Relaxed point defects in VTi3O6 (R3)

Each is one defect in a periodic cell, named by the atoms that it adds and removes. Nearby atoms may have rearranged, and its site needn't be the most stable one. Unless it was free, the lattice is the bulk crystal's, which may come from another functional.

One O vacancy (O47Ti24V8, net moment 8 μB), relaxed in r2SCAN:
79
Lattice="5.0637 8.7707 0 0 -17.5413 0 0 -29.2355 -9.2798" pbc="T T T"
V 0 -43.851 -9.126
V 2.562 -39.515 -9.078
V 2.536 -30.699 -9.126
V 5.058 -26.309 -9.13
O 0.741 -39.556 -8.103
O 0.969 -36.591 -8.117
O 3.26 -35.164 -8.115
O 0.813 -33.47 -8.13
O 3.51 -32.21 -8.115
O 0.752 -30.795 -8.12
O 3.352 -29.102 -8.116
O 0.979 -27.82 -8.116
O 3.272 -26.416 -8.129
O 0.841 -24.7 -8.124
O 3.348 -20.317 -8.12
Ti 2.511 -33.605 -7.174
Ti 5.06 -29.232 -7.18
Ti 2.54 -24.874 -7.184
Ti 5.061 -20.472 -7.195
Ti 2.527 -27.767 -6.758
Ti 4.995 -23.374 -6.799
Ti 2.531 -19 -6.767
Ti 5.056 -14.617 -6.76
O 1.736 -32.247 -5.833
O 1.595 -29.253 -5.838
O 4.268 -27.853 -5.822
O 1.736 -26.227 -5.808
O 4.118 -24.863 -5.831
O 1.74 -23.469 -5.837
O 4.244 -21.836 -5.85
O 1.587 -20.468 -5.826
O 4.273 -19.081 -5.833
O 1.72 -17.459 -5.827
O 4.123 -16.094 -5.832
O 4.264 -13.074 -5.822
Ti 0 -26.321 -4.829
Ti 2.523 -21.925 -4.833
Ti 2.523 -13.178 -4.842
Ti 5.058 -8.77 -4.831
V 0.001 -29.236 -4.501
V 2.532 -24.849 -4.485
V 2.531 -16.084 -4.492
V 5.061 -11.695 -4.484
O 0.739 -24.943 -3.476
O 0.976 -21.976 -3.471
O 3.269 -20.551 -3.487
O 0.818 -18.868 -3.468
O 3.514 -17.591 -3.471
O 0.736 -16.174 -3.473
O 3.352 -14.487 -3.476
O 0.97 -13.208 -3.485
O 3.265 -11.789 -3.476
O 0.825 -10.103 -3.475
O 3.506 -8.82 -3.471
O 3.355 -5.707 -3.482
Ti 2.533 -19.001 -2.538
Ti 0.001 -14.622 -2.542
Ti 5.062 -14.622 -2.537
Ti 2.536 -10.241 -2.53
Ti 2.523 -13.16 -2.13
Ti 0.02 -8.775 -2.12
Ti 5.056 -8.777 -2.116
Ti 2.545 -4.371 -2.129
O 1.74 -17.621 -1.183
O 1.592 -14.632 -1.188
O 4.262 -13.232 -1.177
O 1.733 -11.611 -1.184
O 4.123 -10.257 -1.169
O 1.756 -8.872 -1.166
O 4.258 -7.222 -1.184
O 1.595 -5.846 -1.189
O 4.279 -4.462 -1.188
O 1.756 -2.835 -1.184
O 4.135 -1.464 -1.185
O 4.266 1.542 -1.186
Ti 0.005 -11.69 -0.189
Ti 2.524 -7.305 -0.195
Ti 2.537 1.457 -0.197
Ti 5.062 5.832 -0.206
